Relaxed structures: Pm-3m KMgF3(110) on I-42d CuInS2(110)

2 cells of KMgF3(110) on 1 of CuInS2(110), with [1-11] along [1-11]; the film is strained by −0.6% and −1.6% in the plane and +0.8% along its normal. The learned potential PET-MAD placed the film on the substrate, for up to three pairs of terminations. DFT then relaxed up to 6 Å on each side of the interface, with the rest of the substrate held and the rest of the film rigid, and the same atoms of each slab alone.

The interface (12 Cu, 42 F, 12 In, 14 K, 14 Mg and 24 S atoms), relaxed in r2SCAN+rVV10:
118
Lattice="6.7768 0 0 -2.3177 6.3681 0 0 0 56" pbc="T T F"
S 1.046 3.769 6.925
S 5.702 0.843 7.049
Cu -0.854 2.984 7.725
In 1.35 5.997 7.657
Cu 2.058 3.312 8.907
S 4.342 3.916 8.994
In 0.067 0.03 9.074
S 2.329 0.976 9.214
S 1.138 4.064 10.9
In 5.593 3.179 11.009
Cu 1.089 6.367 11.009
S 5.591 0.704 11.134
S 2.187 0.704 12.846
Cu 0 0 12.959
In 2.23 3.184 12.959
S 4.546 4.072 13.071
S 5.705 0.888 14.789
In 3.388 0 14.902
Cu -1.159 3.184 14.902
S 1.028 3.888 15.015
S 4.416 3.888 16.733
In 0 0 16.846
Cu 2.23 3.184 16.846
S 2.316 0.888 16.959
S 1.157 4.072 18.676
Cu 3.388 0 18.789
In -1.159 3.184 18.789
S 5.575 0.704 18.902
S 2.187 0.704 20.62
Cu 0 0 20.733
In 2.23 3.184 20.733
S 4.546 4.072 20.846
S 5.705 0.888 22.563
In 3.388 0 22.676
Cu -1.159 3.184 22.676
S 1.028 3.888 22.789
S 4.418 3.881 24.502
Cu 2.237 3.188 24.607
In -2.304 6.36 24.612
S 2.322 0.906 24.74
S 1.118 4.165 26.363
In -1.125 3.154 26.538
Cu 3.316 0.076 26.657
S 5.578 0.69 26.681
Cu -1.842 6.247 27.937
In 2.158 3.281 28.388
S 4.564 4.088 28.544
S 2.369 0.824 28.597
F 0.36 2.734 29.648
F 2.11 5.125 29.651
K 4.754 1.502 30.587
F 0.073 0.006 30.933
Mg 1.243 1.582 30.953
F 2.615 2.988 31.001
K -0.001 4.83 30.968
Mg 3.444 4.758 31.002
F 2.369 0.71 32.305
F 4.677 3.988 32.297
F 0.149 2.375 32.367
F 2.335 5.516 32.385
F 4.625 1.579 33.724
Mg -1.026 3.159 33.747
K 2.369 3.151 33.773
F 0.085 4.756 33.788
K -2.195 6.358 33.778
Mg 1.198 6.354 33.754
F 2.375 0.791 35.157
F 0.095 2.364 35.175
F 4.596 3.961 35.152
F 2.335 5.569 35.178
Mg 1.242 1.575 36.584
K 4.631 1.575 36.584
F 2.357 3.167 36.584
K 0.083 4.759 36.584
Mg 3.472 4.759 36.584
F -2.19 6.351 36.584
F 2.379 0.779 37.992
F 0.105 2.371 37.992
F 4.609 3.963 37.992
F 2.335 5.555 37.992
F 4.631 1.575 39.4
Mg -1.031 3.167 39.4
K 2.357 3.167 39.4
F 0.083 4.759 39.4
K -2.19 6.351 39.4
Mg 1.198 6.351 39.4
F 2.379 0.779 40.808
F 0.105 2.371 40.808
F 4.609 3.963 40.808
F 2.335 5.555 40.808
Mg 1.242 1.575 42.217
K 4.631 1.575 42.217
F 2.357 3.167 42.217
K 0.083 4.759 42.217
Mg 3.472 4.759 42.217
F -2.19 6.351 42.217
F 2.379 0.779 43.625
F 0.105 2.371 43.625
F 4.609 3.963 43.625
F 2.335 5.555 43.625
F 4.623 1.579 45.041
K 2.383 3.146 45.014
F 0.076 4.764 45.041
K -2.165 6.33 45.014
Mg -1.026 3.163 45.053
Mg 1.204 6.347 45.053
F 0.18 2.317 46.343
F 2.409 5.501 46.343
F 2.467 0.718 46.579
F 4.696 3.902 46.579
Mg 1.197 1.608 47.8
Mg 3.426 4.792 47.8
F 2.559 3.026 47.936
F -1.988 6.21 47.936
K 4.731 1.508 48.067
K 0.184 4.692 48.067
F 0.092 2.381 49.09
F 2.322 5.565 49.09

The strained slab of Pm-3m KMgF3(110) alone (42 F, 14 K and 14 Mg atoms), relaxed in r2SCAN+rVV10:
70
Lattice="6.7768 0 0 -2.3177 6.3681 0 0 0 33.6" pbc="T T F"
F 0.069 2.417 7.127
F 2.298 5.602 7.128
K 4.718 1.535 8.129
K 0.172 4.718 8.13
F 2.54 3.059 8.27
F -2.007 6.242 8.27
Mg 1.187 1.634 8.394
Mg 3.416 4.818 8.394
F 2.467 0.738 9.602
F 4.695 3.921 9.603
F 0.187 2.332 9.871
F 2.417 5.517 9.872
Mg 3.513 0.004 11.139
Mg -1.034 3.188 11.139
F 4.618 1.603 11.151
K 2.374 3.176 11.179
F 0.071 4.787 11.15
K -2.175 6.359 11.178
F 2.351 0.817 12.532
F 4.581 4.001 12.532
F 0.075 2.411 12.599
F 2.305 5.594 12.599
F 0.118 0.008 13.98
Mg 1.233 1.6 13.98
K 4.621 1.6 13.98
F 2.348 3.192 13.98
K 0.074 4.784 13.98
Mg 3.463 4.784 13.98
F 2.37 0.804 15.388
F 0.096 2.396 15.388
F 4.599 3.988 15.388
F 2.326 5.58 15.388
K 0.118 0.008 16.796
Mg 3.507 0.008 16.796
F 4.621 1.6 16.796
Mg -1.041 3.192 16.796
K 2.348 3.192 16.796
F 0.074 4.784 16.796
F 2.37 0.804 18.205
F 0.096 2.396 18.205
F 4.599 3.988 18.205
F 2.326 5.58 18.205
F 0.118 0.008 19.613
Mg 1.233 1.6 19.613
K 4.621 1.6 19.613
F 2.348 3.192 19.613
K 0.074 4.784 19.613
Mg 3.463 4.784 19.613
F 2.37 0.804 21.021
F 0.096 2.396 21.021
F 4.599 3.988 21.021
F 2.326 5.58 21.021
Mg 3.513 0.004 22.449
F 4.614 1.605 22.437
Mg -1.035 3.188 22.449
K 2.373 3.171 22.41
F 0.067 4.789 22.437
K -2.174 6.355 22.41
F 0.171 2.342 23.74
F 2.4 5.526 23.74
F 2.457 0.743 23.975
F 4.687 3.927 23.975
Mg 1.187 1.633 25.197
Mg 3.417 4.817 25.197
F 2.55 3.051 25.333
F -1.997 6.235 25.333
K 4.722 1.533 25.463
K 0.175 4.717 25.463
F 0.083 2.406 26.486
F 2.312 5.59 26.486
